Relaxed structures: GaSb/In0.375Ga0.625As0.25Sb0.75 on GaSb(001)

Each layer is strained to the substrate's lattice, and an alloy is one quasirandom cell.

Bulk In0.375Ga0.625As0.25Sb0.75, strained in its (001) plane (4 As, 10 Ga, 6 In and 12 Sb atoms), relaxed in r2SCAN+rVV10:
32
Lattice="8.6394 0 0 0 8.6394 0 0 0 12.3942" pbc="T T T"
Ga 4.269 4.427 0.702
In 4.286 8.549 0.733
In 0.019 4.334 0.787
In 0.026 8.626 0.854
Sb 2.276 4.365 2.425
Sb 6.34 4.363 2.373
Sb 2.201 8.617 2.539
Sb 6.434 8.614 2.494
Ga 2.206 2.19 3.928
Ga 6.418 2.189 3.923
Ga 2.287 6.47 4.035
Ga 6.344 6.466 4.027
Sb 0.007 2.22 5.397
Sb 0.011 6.414 5.395
Sb 4.3 2.141 5.502
As 4.302 6.512 5.5
Ga 4.291 4.424 6.846
Ga 0.052 4.333 6.945
Ga 4.289 8.55 7.009
In 0.04 8.614 7.112
Sb 6.459 4.35 8.31
As 6.34 8.585 8.403
Sb 2.209 4.339 8.475
As 2.313 8.593 8.574
Ga 2.239 2.075 9.921
In 6.426 2.086 9.905
Ga 2.289 6.533 10.024
In 6.35 6.525 10.029
Sb 0.095 2.121 11.468
Sb 0.091 6.517 11.477
Sb 4.243 2.24 11.603
As 4.22 6.408 11.59

A superlattice of the two layers (5 As, 39 Ga, 9 In and 43 Sb atoms), relaxed in r2SCAN:
96
Lattice="8.6394 0 0 0 8.6394 0 0 0 36.9185" pbc="T T T"
Ga 4.328 8.541 0.743
Ga 8.628 0.009 0.758
Ga 8.628 4.318 0.828
Ga 4.329 4.426 0.771
Sb 2.172 4.34 2.303
Sb 6.465 4.342 2.326
Sb 2.162 8.627 2.27
Sb 6.474 8.626 2.291
Ga 2.182 2.156 3.797
Ga 6.453 2.155 3.809
Ga 2.148 6.492 3.828
Ga 6.486 6.493 3.845
Sb 0.001 2.16 5.309
Sb 4.313 6.487 5.347
Sb 4.315 2.158 5.353
Sb 0.002 6.486 5.36
Ga 0.001 0.014 6.861
Ga 4.317 0 6.872
Ga 0.001 4.312 6.858
Ga 4.317 4.324 6.87
Sb 2.156 0.006 8.387
Sb 6.482 0.006 8.384
Sb 2.154 4.32 8.392
Sb 6.483 4.32 8.389
Ga 2.156 2.158 9.912
Ga 6.48 2.158 9.912
Ga 2.152 6.487 9.91
Ga 6.484 6.487 9.91
Sb -0.001 2.148 11.437
Sb 4.317 2.157 11.425
Sb -0.001 6.495 11.442
Sb 4.317 6.487 11.427
Ga 0 4.319 12.934
Ga 4.317 4.319 12.937
Ga 0 0.004 12.993
Ga 4.318 0.005 12.957
Sb 6.48 4.316 14.447
Sb 2.179 0.007 14.508
Sb 6.459 0.007 14.501
Sb 2.157 4.316 14.456
Ga 2.167 2.186 16.022
Ga 6.472 2.186 16.009
Ga 2.181 6.457 15.998
Ga 6.456 6.456 15.986
Sb 8.633 2.172 17.522
Sb 4.326 2.252 17.546
Sb 4.325 6.394 17.547
Sb 8.632 6.465 17.461
In 4.334 0.004 19.17
Ga 4.329 4.317 19.176
In 8.625 8.605 19.214
In 8.627 4.351 19.254
Sb 2.283 4.34 20.831
Sb 6.352 4.338 20.871
Sb 2.182 8.618 20.897
Sb 6.457 8.622 20.944
Ga 2.188 2.169 22.335
Ga 6.448 2.173 22.397
Ga 2.298 6.471 22.416
Ga 6.338 6.47 22.465
Sb 0.025 6.417 23.797
Sb 4.288 2.128 23.912
Sb 0.027 2.215 23.851
As 4.29 6.515 23.916
Ga 4.278 4.419 25.254
Ga 0.057 4.347 25.364
Ga 4.282 8.548 25.425
In 0.046 8.601 25.534
Sb 6.453 4.349 26.714
As 6.337 8.579 26.811
Sb 2.208 4.342 26.892
As 2.314 8.588 26.988
Ga 2.24 2.072 28.324
In 6.423 2.081 28.31
Ga 2.293 6.535 28.43
In 6.345 6.522 28.437
Sb 0.098 2.109 29.864
Sb 0.094 6.529 29.872
Sb 4.238 2.242 30.007
As 4.215 6.409 29.996
In 0.027 4.334 31.547
Ga 4.26 4.43 31.5
In 4.271 8.549 31.529
In 0.037 8.626 31.658
Sb 6.356 4.366 33.124
Sb 2.258 4.364 33.214
Sb 6.428 8.61 33.27
Sb 2.204 8.612 33.362
Ga 2.202 2.204 34.731
Ga 6.426 2.203 34.663
Ga 2.273 6.449 34.846
Ga 6.358 6.45 34.783
Sb 8.618 2.198 36.171
Sb 8.621 6.45 36.216
Sb 4.333 2.18 36.26
As 4.332 6.466 36.255
